Relaxed surfaces of Al7Ga2 (R-3m)

Miller indices refer to the conventional cell with roughly a = 2.8 Å, c = 62.9 Å. A slab's termination, or an adsorbate's site, needn't be the most stable one. Unless it was free, the lattice is the bulk crystal's, which may come from another functional.

A (0001) slab (7 Al and 2 Ga atoms), relaxed in RPBE:
9
Lattice="2.9035 0 0 -1.4518 2.5145 0 0 0 32.5923" pbc="T T F"
Ga 0 0 6.929
Al 1.452 0.838 9.349
Al 0 1.676 11.663
Al 0 0 13.978
Al 1.452 0.838 16.296
Al 0 1.676 18.614
Al 0 0 20.93
Al 1.452 0.838 23.243
Ga 0 1.676 25.663

A (0001) slab with Cl added as an adsorbate (21 Al, 1 Cl and 6 Ga atoms), relaxed in RPBE with the first 21 atoms held:
28
Lattice="0 5.0291 0 -4.3553 2.5145 0 0 0 32.5923" pbc="T T F"
Ga 0 0 5.679
Ga -1.452 2.515 5.679
Ga -2.904 5.029 5.679
Al -1.452 0.838 8.099
Al -2.904 3.353 8.099
Al 0 3.353 8.099
Al -2.904 1.676 10.413
Al 0 1.676 10.413
Al -1.452 4.191 10.413
Al 0 0 12.728
Al -1.452 2.515 12.728
Al -2.904 5.029 12.728
Al -1.452 0.838 15.046
Al -2.904 3.353 15.046
Al 0 3.353 15.046
Al -2.904 1.676 17.364
Al 0 1.676 17.364
Al -1.452 4.191 17.364
Al 0 0 19.68
Al -1.452 2.515 19.68
Al -2.904 5.029 19.68
Al -1.441 0.845 22.058
Al -2.909 3.359 22.057
Al -4.352 5.859 22.057
Ga -2.891 1.685 24.418
Ga -1.438 4.197 24.418
Ga -4.325 4.209 25.329
Cl -0.046 1.65 27.537

A (0001) slab with Cl added as an adsorbate (21 Al, 1 Cl and 6 Ga atoms), relaxed in RPBE with the first 21 atoms held:
28
Lattice="0 5.0291 0 -4.3553 2.5145 0 0 0 32.5923" pbc="T T F"
Ga 0 0 5.679
Ga -1.452 2.515 5.679
Ga -2.904 5.029 5.679
Al -1.452 0.838 8.099
Al -2.904 3.353 8.099
Al 0 3.353 8.099
Al -2.904 1.676 10.413
Al 0 1.676 10.413
Al -1.452 4.191 10.413
Al 0 0 12.728
Al -1.452 2.515 12.728
Al -2.904 5.029 12.728
Al -1.452 0.838 15.046
Al -2.904 3.353 15.046
Al 0 3.353 15.046
Al -2.904 1.676 17.364
Al 0 1.676 17.364
Al -1.452 4.191 17.364
Al 0 0 19.68
Al -1.452 2.515 19.68
Al -2.904 5.029 19.68
Al -1.457 0.847 22.069
Al -2.901 3.372 22.065
Al -4.346 5.877 22.074
Ga -4.351 2.555 24.416
Ga -1.452 2.551 24.422
Ga -2.897 5.071 25.208
Cl -2.924 5.074 27.424

A (0001) slab (21 Al and 6 Ga atoms), relaxed in RPBE with the first 21 atoms held:
27
Lattice="0 5.0291 0 -4.3553 2.5145 0 0 0 32.5923" pbc="T T F"
Ga 0 0 5.679
Ga -1.452 2.515 5.679
Ga -2.904 5.029 5.679
Al -1.452 0.838 8.099
Al -2.904 3.353 8.099
Al 0 3.353 8.099
Al -2.904 1.676 10.413
Al 0 1.676 10.413
Al -1.452 4.191 10.413
Al 0 0 12.728
Al -1.452 2.515 12.728
Al -2.904 5.029 12.728
Al -1.452 0.838 15.046
Al -2.904 3.353 15.046
Al 0 3.353 15.046
Al -2.904 1.676 17.364
Al 0 1.676 17.364
Al -1.452 4.191 17.364
Al 0 0 19.68
Al -1.452 2.515 19.68
Al -2.904 5.029 19.68
Al -1.453 0.841 22.098
Al -2.903 3.358 22.098
Al -4.354 5.87 22.098
Ga 0 0.009 24.537
Ga -1.451 2.523 24.537
Ga -2.903 5.038 24.558
